Relaxed structures from a DFT study of the reaction O-H* + O-W(NtBu)2(NMe2)* → (O)2W(NtBu)2* + HNMe2 (later ligand exchange; following O-H* + W(NtBu)2(NMe2)2 → O-W(NtBu)2(NMe2)* + HNMe2; the grafted W is bonded to one O and one OH of the surface) on amorphous InGaZnO4 with 6.9 OH per nm²

They can include metastable forms and reference structures, such as a clean host or a free molecule. Learned potentials proposed many of the starting structures, and made any amorphous part.

A slab (C8Ga12H30In12N2O55WZn12), relaxed in r2SCAN+rVV10 with the first 49 atoms held:
132
Lattice="10.829 0 0 0.3179 10.7511 0 0 0 30" pbc="T T F"
H 6.159 1.301 6.038
H 9.985 6.903 6
O 6.706 1.677 6.732
H 1.832 8.44 6.737
O 10.09 6.826 6.95
O 8.868 9.608 7.05
H 6.772 5.285 7.134
O 2.513 8.651 7.381
H 3.297 10.146 7.561
Zn 3.717 7.121 7.902
Zn 6.086 3.032 8.03
O 6.423 4.947 7.963
O 2.601 5.678 8.016
In 7.698 0.346 8.124
Zn 0.766 6.134 8.088
Ga 9.493 8.29 8.071
O 3.888 10.652 8.162
O 5.386 7.717 8.442
O 4.489 2.702 9.114
O 0.259 7.92 9.051
O 1.716 3.176 9.243
Zn 1.709 9.127 9.236
Ga 4.83 9.322 9.173
O 7.258 2.042 9.269
In 2.622 1.39 9.402
H 9.552 5.044 9.396
O 10.501 5.272 9.447
O 8.415 7.617 9.45
O 6.345 10.305 9.376
In 3.377 4.463 9.578
In 6.727 6.307 9.645
O 9.246 10.39 9.787
O 0.994 0.127 9.881
O 3.435 8.628 10.243
In 5.629 1.426 10.6
O 8.09 4.944 10.619
O 4.987 5.459 10.582
Ga 10.218 0.599 10.681
O 9.913 2.411 10.734
Zn 8.079 2.971 10.749
In 10.23 7.105 10.838
In 7.68 9.351 10.783
In 0.573 3.853 10.89
O 3.678 0.929 11.12
O 2.184 5.177 11.183
Zn 4.381 7.154 11.381
O 6.286 7.765 11.385
O 6.467 2.804 11.964
Zn 2.419 8.978 11.968
O 0.559 8.509 11.88
O 6.597 0.08 11.984
O 1.526 2.349 12.122
O 10.405 5.548 12.212
Zn 5.684 4.568 12.258
Ga 8.683 4.992 12.431
O 9.964 0.343 12.524
O 8.755 8.322 12.463
Ga 2.888 1.194 12.867
O 3.29 7.322 12.898
Ga 7.099 7.534 13.071
Ga 10.275 9.339 13.082
O 8.923 3.316 13.175
O 7.18 5.713 13.212
In 2.306 5.437 13.273
O 3.029 10.112 13.333
In 10.749 2.174 13.467
In 6.483 1.223 13.634
O 4.236 4.574 13.556
O 4.422 1.666 13.916
O 5.976 8.503 14.14
Zn 4.058 8.583 14.181
O 1.63 1.352 14.471
O 0.979 4.059 14.531
Ga 4.745 3.301 14.739
O 1.273 6.612 14.791
O 10.748 9.624 14.843
O 6.595 2.941 14.995
Ga 8.388 3.364 14.964
O 7.296 -0.001 15.186
Zn 1.842 10.321 15.186
H 1.823 7.276 15.262
O 9.658 2.074 15.407
O 9.113 4.952 15.505
O 8.304 7.855 15.582
Ga 6.949 9.105 15.585
Ga 0.201 5.349 15.719
O 2.833 8.711 15.728
Zn 9.141 0.296 15.761
In 1.647 2.609 16.091
Zn 10.244 8.406 16.249
O 3.675 3.367 16.27
O 4.665 6.022 16.328
H 3.718 4.303 16.555
Ga 8.497 6.32 16.601
H 3.249 8.778 16.594
O 1.461 0.734 17.031
O 10.317 6.659 16.966
O 5.874 8.675 17.021
O 0.948 4.286 17.159
O 9.925 10.028 17.369
H 0.677 0.546 17.564
W 5.534 6.918 17.567
H 7.433 3.314 17.83
H 9.087 3.958 17.823
N 7.196 5.991 17.942
H 2.04 7.14 18.003
H 0.611 4.399 18.051
H 9.275 9.957 18.072
C 8.203 3.792 18.444
H 2.46 8.682 18.792
H 2.821 4.949 19.013
C 7.667 5.099 19.042
N 4.525 6.999 18.997
C 2.196 7.635 18.964
H 8.485 3.098 19.239
H 9.609 6.078 19.187
H 5.717 4.244 19.439
H 1.25 7.606 19.512
C 8.77 5.808 19.835
C 3.3 6.925 19.756
C 6.519 4.747 19.982
C 2.912 5.458 19.974
H 8.378 6.723 20.283
H 1.954 5.397 20.498
H 6.108 5.64 20.451
H 3.663 4.942 20.572
H 9.14 5.163 20.636
H 6.883 4.075 20.762
H 3.792 8.666 20.945
C 3.515 7.623 21.102
H 4.315 7.135 21.662
H 2.602 7.588 21.7

A slab (C8Ga12H30In12N2O55WZn12), relaxed in r2SCAN+rVV10 with the first 49 atoms held:
132
Lattice="10.829 0 0 0.3179 10.7511 0 0 0 30" pbc="T T F"
H 6.159 1.301 6.038
H 9.985 6.903 6
O 6.706 1.677 6.732
H 1.832 8.44 6.737
O 10.09 6.826 6.95
O 8.868 9.608 7.05
H 6.772 5.285 7.134
O 2.513 8.651 7.381
H 3.297 10.146 7.561
Zn 3.717 7.121 7.902
Zn 6.086 3.032 8.03
O 6.423 4.947 7.963
O 2.601 5.678 8.016
In 7.698 0.346 8.124
Zn 0.766 6.134 8.088
Ga 9.493 8.29 8.071
O 3.888 10.652 8.162
O 5.386 7.717 8.442
O 4.489 2.702 9.114
O 0.259 7.92 9.051
O 1.716 3.176 9.243
Zn 1.709 9.127 9.236
Ga 4.83 9.322 9.173
O 7.258 2.042 9.269
In 2.622 1.39 9.402
H 9.552 5.044 9.396
O 10.501 5.272 9.447
O 8.415 7.617 9.45
O 6.345 10.305 9.376
In 3.377 4.463 9.578
In 6.727 6.307 9.645
O 9.246 10.39 9.787
O 0.994 0.127 9.881
O 3.435 8.628 10.243
In 5.629 1.426 10.6
O 8.09 4.944 10.619
O 4.987 5.459 10.582
Ga 10.218 0.599 10.681
O 9.913 2.411 10.734
Zn 8.079 2.971 10.749
In 10.23 7.105 10.838
In 7.68 9.351 10.783
In 0.573 3.853 10.89
O 3.678 0.929 11.12
O 2.184 5.177 11.183
Zn 4.381 7.154 11.381
O 6.286 7.765 11.385
O 6.467 2.804 11.964
Zn 2.419 8.978 11.968
O 0.56 8.511 11.877
O 6.595 0.081 11.983
O 1.526 2.347 12.12
O 10.405 5.55 12.214
Zn 5.683 4.568 12.26
Ga 8.684 4.992 12.429
O 9.963 0.345 12.523
O 8.756 8.32 12.462
Ga 2.889 1.192 12.866
O 3.289 7.321 12.899
Ga 7.1 7.53 13.068
Ga 10.275 9.341 13.078
O 8.924 3.322 13.182
O 7.182 5.71 13.214
In 2.304 5.434 13.277
O 3.037 10.107 13.332
In 10.751 2.178 13.469
In 6.487 1.228 13.631
O 4.242 4.583 13.567
O 4.422 1.67 13.915
O 5.981 8.495 14.141
Zn 4.06 8.577 14.185
O 1.631 1.344 14.465
O 0.978 4.055 14.524
Ga 4.746 3.3 14.743
O 1.293 6.595 14.819
O 10.759 9.619 14.836
O 6.595 2.939 15.001
Ga 8.388 3.363 14.971
Zn 1.848 10.31 15.182
O 7.634 10.75 15.164
H 1.845 7.246 15.301
O 9.658 2.071 15.408
O 9.109 4.934 15.557
O 8.309 7.851 15.602
Ga 6.964 9.111 15.572
Ga 0.202 5.331 15.736
O 2.852 8.715 15.75
Zn 9.154 0.29 15.76
In 1.658 2.593 16.087
Zn 10.261 8.398 16.239
O 3.678 3.371 16.275
O 4.622 6.064 16.402
H 3.719 4.302 16.575
Ga 8.515 6.325 16.641
H 3.306 8.837 16.591
O 1.475 0.714 17.022
O 10.341 6.662 16.974
O 5.864 8.734 17.003
O 0.915 4.229 17.158
O 9.938 10.019 17.363
H 0.701 0.527 17.568
W 5.536 6.989 17.583
H 8.884 3.845 17.982
H 0.519 4.285 18.03
N 7.197 6.055 17.958
H 6.371 3.501 18.094
H 9.285 9.929 18.062
H 2.163 6.37 18.203
H 2.483 8.78 18.843
C 8.837 4.44 18.899
H 9.62 5.203 18.873
C 6.389 4.012 19.06
C 7.467 5.099 19.074
N 4.59 7.102 19.055
H 5.404 4.451 19.231
H 2.824 5.078 19.215
C 2.398 6.084 19.229
H 9.035 3.774 19.741
H 6.574 3.272 19.842
H 1.465 6.066 19.799
C 3.384 7.074 19.846
C 2.776 8.482 19.853
H 3.497 9.208 20.23
C 7.461 5.853 20.404
H 8.275 6.582 20.427
H 6.518 6.381 20.537
H 1.885 8.506 20.484
H 7.595 5.159 21.237
H 4.19 5.657 21.28
C 3.745 6.654 21.274
H 4.459 7.354 21.71
H 2.849 6.637 21.897

A slab (C8Ga12H30In12N2O55WZn12), relaxed in r2SCAN+rVV10 with the first 49 atoms held:
132
Lattice="10.829 0 0 0.3179 10.7511 0 0 0 30" pbc="T T F"
H 6.159 1.301 6.038
H 9.985 6.903 6
O 6.706 1.677 6.732
H 1.832 8.44 6.737
O 10.09 6.826 6.95
O 8.868 9.608 7.05
H 6.772 5.285 7.134
O 2.513 8.651 7.381
H 3.297 10.146 7.561
Zn 3.717 7.121 7.902
Zn 6.086 3.032 8.03
O 6.423 4.947 7.963
O 2.601 5.678 8.016
In 7.698 0.346 8.124
Zn 0.766 6.134 8.088
Ga 9.493 8.29 8.071
O 3.888 10.652 8.162
O 5.386 7.717 8.442
O 4.489 2.702 9.114
O 0.259 7.92 9.051
O 1.716 3.176 9.243
Zn 1.709 9.127 9.236
Ga 4.83 9.322 9.173
O 7.258 2.042 9.269
In 2.622 1.39 9.402
H 9.552 5.044 9.396
O 10.501 5.272 9.447
O 8.415 7.617 9.45
O 6.345 10.305 9.376
In 3.377 4.463 9.578
In 6.727 6.307 9.645
O 9.246 10.39 9.787
O 0.994 0.127 9.881
O 3.435 8.628 10.243
In 5.629 1.426 10.6
O 8.09 4.944 10.619
O 4.987 5.459 10.582
Ga 10.218 0.599 10.681
O 9.913 2.411 10.734
Zn 8.079 2.971 10.749
In 10.23 7.105 10.838
In 7.68 9.351 10.783
In 0.573 3.853 10.89
O 3.678 0.929 11.12
O 2.184 5.177 11.183
Zn 4.381 7.154 11.381
O 6.286 7.765 11.385
O 6.467 2.804 11.964
Zn 2.419 8.978 11.968
O 0.559 8.51 11.88
O 6.596 0.08 11.984
O 1.526 2.349 12.123
O 10.405 5.549 12.212
Zn 5.685 4.568 12.258
Ga 8.683 4.992 12.43
O 9.964 0.343 12.524
O 8.755 8.322 12.464
Ga 2.889 1.194 12.867
O 3.29 7.322 12.898
Ga 7.099 7.534 13.07
Ga 10.275 9.339 13.082
O 8.925 3.319 13.177
O 7.181 5.713 13.213
In 2.307 5.435 13.273
O 3.03 10.112 13.332
In 10.75 2.174 13.469
In 6.484 1.22 13.636
O 4.238 4.575 13.558
O 4.423 1.665 13.915
O 5.978 8.501 14.142
Zn 4.06 8.587 14.178
O 1.633 1.351 14.471
O 0.977 4.058 14.53
Ga 4.748 3.298 14.737
O 1.279 6.608 14.792
O 10.751 9.624 14.843
O 6.597 2.937 14.995
Ga 8.388 3.363 14.966
Zn 1.843 10.32 15.19
O 7.612 10.746 15.189
H 1.826 7.275 15.261
O 9.656 2.07 15.405
O 9.111 4.947 15.519
O 8.304 7.856 15.591
Ga 6.945 9.102 15.59
Ga 0.202 5.348 15.72
O 2.839 8.712 15.729
Zn 9.138 0.294 15.765
In 1.656 2.609 16.091
Zn 10.246 8.407 16.249
O 3.681 3.365 16.27
O 4.687 6.002 16.348
H 3.731 4.301 16.555
Ga 8.502 6.323 16.61
H 3.265 8.784 16.59
O 1.467 0.734 17.031
O 10.324 6.66 16.964
O 5.861 8.674 17.021
O 0.952 4.283 17.155
O 9.931 10.028 17.37
H 0.685 0.548 17.566
W 5.541 6.917 17.582
H 9.148 4.048 17.893
H 7.529 3.333 17.978
N 7.213 6.015 17.967
H 2.073 7.127 17.965
H 0.649 4.411 18.057
H 9.288 9.956 18.08
C 8.291 3.873 18.548
H 2.428 8.642 18.829
H 2.89 4.908 18.915
N 4.528 6.996 19.01
C 2.188 7.583 18.95
C 7.715 5.183 19.1
H 9.631 6.217 19.198
H 8.625 3.233 19.367
H 5.795 4.285 19.546
H 1.228 7.506 19.468
C 3.289 6.869 19.742
C 2.93 5.387 19.896
C 8.799 5.958 19.858
C 6.586 4.833 20.062
H 8.381 6.881 20.263
H 1.954 5.282 20.379
H 3.67 4.868 20.505
H 6.152 5.729 20.501
H 9.184 5.362 20.689
H 6.978 4.202 20.862
H 3.715 8.574 21.007
C 3.458 7.52 21.117
H 4.252 7.027 21.68
H 2.53 7.444 21.688
